Relaxed crystal structures

Ti4NbOs (C2/m), relaxed in r2SCAN:
{"group": "C2/m", "cell": {"a": 9.578, "b": 4.467, "c": 5.598, "beta": 125.12}, "sites": [["Ti", "4i", 0.315, 0, 0.6703], ["Ti", "4i", 0.3433, 0, 0.1906], ["Nb", "2a", 0, 0, 0], ["Os", "2c", 0, 0, 0.5]]}

Nb4Os4SnSb3 (P-43m), relaxed in r2SCAN:
{"group": "P-43m", "cell": {"a": 6.205}, "sites": [["Sn", "1a", 0, 0, 0], ["Sb", "3c", 0, 0.5, 0.5], ["Nb", "1b", 0.5, 0.5, 0.5], ["Nb", "3d", 0.5, 0, 0], ["Os", "4e", 0.2518, 0.2518, 0.2518]]}

Nb2CoOsSn2 (I-42d), relaxed in r2SCAN:
{"group": "I-42d", "cell": {"a": 6.116, "c": 12.125}, "sites": [["Co", "4a", 0, 0, 0], ["Os", "4b", 0, 0, 0.5], ["Nb", "8d", 0.2475, 0.25, 0.125], ["Sn", "8d", 0.7657, 0.25, 0.125]]}

Nb2CoOsSn2 (I-42d), relaxed in PBEsol:
{"group": "I-42d", "cell": {"a": 6.074, "c": 12.039}, "sites": [["Co", "4a", 0, 0, 0], ["Os", "4b", 0, 0, 0.5], ["Nb", "8d", 0.2451, 0.25, 0.125], ["Sn", "8d", 0.7651, 0.25, 0.125]]}

Ta2NbW6Os (P4/mmm), relaxed in r2SCAN:
{"group": "P4/mmm", "cell": {"a": 3.187, "c": 16.024}, "sites": [["Os", "1a", 0, 0, 0], ["Ta", "2h", 0.5, 0.5, 0.1008], ["W", "2g", 0, 0, 0.2016], ["W", "2h", 0.5, 0.5, 0.2995], ["W", "2g", 0, 0, 0.398], ["Nb", "1d", 0.5, 0.5, 0.5]]}

Ta2NbW5Os (C2/m), relaxed in r2SCAN:
{"group": "C2/m", "cell": {"a": 28.992, "b": 3.189, "c": 6.389, "beta": 96.34}, "sites": [["Os", "2a", 0, 0, 0], ["Os", "2c", 0, 0, 0.5], ["Ta", "4i", 0.5556, 0, 0.778], ["Ta", "4i", 0.5559, 0, 0.2776], ["W", "4i", 0.1119, 0, 0.0553], ["W", "4i", 0.1122, 0, 0.5557], ["W", "4i", 0.6656, 0, 0.8303], ["W", "4i", 0.666, 0, 0.3347], ["W", "4i", 0.2222, 0, 0.6083], ["Nb", "4i", 0.2223, 0, 0.1128]]}

NbTcOsAl (F-43m), relaxed in r2SCAN:
{"group": "F-43m", "cell": {"a": 6.205}, "sites": [["Al", "4a", 0, 0, 0], ["Nb", "4b", 0.5, 0.5, 0.5], ["Os", "4c", 0.25, 0.25, 0.25], ["Tc", "4d", 0.75, 0.75, 0.75]]}

HfTa2Nb2W12Os2 (Cmmm), relaxed in r2SCAN:
{"group": "Cmmm", "cell": {"a": 60.848, "b": 4.513, "c": 4.513}, "sites": [["Hf", "2a", 0, 0, 0], ["Hf", "2c", 0.5, 0, 0.5], ["Os", "4g", 0.5273, 0, 0], ["Os", "4h", 0.0273, 0, 0.5], ["Ta", "4g", 0.0534, 0, 0], ["Ta", "4h", 0.5534, 0, 0.5], ["W", "4g", 0.5804, 0, 0], ["W", "4h", 0.0802, 0, 0.5], ["W", "4g", 0.1057, 0, 0], ["W", "4h", 0.6056, 0, 0.5], ["Nb", "4g", 0.6324, 0, 0], ["W", "4h", 0.1324, 0, 0.5], ["W", "4g", 0.1586, 0, 0], ["W", "4h", 0.6585, 0, 0.5], ["W", "4g", 0.6844, 0, 0], ["W", "4h", 0.1844, 0, 0.5], ["Nb", "4g", 0.2108, 0, 0], ["W", "4h", 0.7107, 0, 0.5], ["W", "4g", 0.7371, 0, 0], ["W", "4h", 0.2371, 0, 0.5]]}

HfTa2Nb2W12Os2 (C2/m), relaxed in r2SCAN:
{"group": "C2/m", "cell": {"a": 60.943, "b": 3.19, "c": 6.386, "beta": 92.99}, "sites": [["Hf", "2a", 0, 0, 0], ["Hf", "2c", 0, 0, 0.5], ["Os", "4i", 0.5273, 0, 0.7636], ["Os", "4i", 0.5273, 0, 0.2637], ["Ta", "4i", 0.0534, 0, 0.0264], ["Ta", "4i", 0.0534, 0, 0.5269], ["W", "4i", 0.5802, 0, 0.79], ["W", "4i", 0.5804, 0, 0.2902], ["W", "4i", 0.1056, 0, 0.0548], ["W", "4i", 0.1057, 0, 0.5506], ["Nb", "4i", 0.6323, 0, 0.8162], ["W", "4i", 0.6324, 0, 0.3159], ["W", "4i", 0.1585, 0, 0.0816], ["W", "4i", 0.1586, 0, 0.5769], ["W", "4i", 0.6844, 0, 0.84], ["W", "4i", 0.6843, 0, 0.3444], ["Nb", "4i", 0.2107, 0, 0.1054], ["W", "4i", 0.2107, 0, 0.6057], ["W", "4i", 0.7371, 0, 0.8664], ["W", "4i", 0.7372, 0, 0.3708]]}

NbOsBe2 (Fm-3m), relaxed in r2SCAN:
{"group": "Fm-3m", "cell": {"a": 5.751}, "sites": [["Nb", "4a", 0, 0, 0], ["Os", "4b", 0.5, 0.5, 0.5], ["Be", "8c", 0.25, 0.25, 0.25]]}

VOsBe2 (I4/mmm), relaxed in r2SCAN:
{"group": "I4/mmm", "cell": {"a": 4.148, "c": 5.075}, "sites": [["V", "2a", 0, 0, 0], ["Os", "2b", 0, 0, 0.5], ["Be", "4d", 0, 0.5, 0.25]]}

Hf15Os16 (Fm-3m), no spin, relaxed in r2SCAN:
{"group": "Fm-3m", "cell": {"a": 12.901}, "sites": [["Hf", "4b", 0.5, 0.5, 0.5], ["Hf", "8c", 0.25, 0.25, 0.25], ["Hf", "24d", 0, 0.25, 0.25], ["Hf", "24e", 0.243, 0, 0], ["Os", "32f", 0.1264, 0.1264, 0.1264], ["Os", "32f", 0.3759, 0.3759, 0.3759]]}

HfTa2Nb2W12Os2 (R-3m), relaxed in r2SCAN:
{"group": "R-3m", "cell": {"a": 4.505, "c": 52.843}, "sites": [["Hf", "3a", 0, 0, 0], ["W", "6c", 0, 0, 0.0541], ["W", "6c", 0, 0, 0.1059], ["W", "6c", 0, 0, 0.1583], ["W", "6c", 0, 0, 0.2092], ["Nb", "6c", 0, 0, 0.2626], ["Os", "6c", 0, 0, 0.3153], ["Ta", "6c", 0, 0, 0.3687], ["W", "6c", 0, 0, 0.4228], ["W", "6c", 0, 0, 0.4739]]}
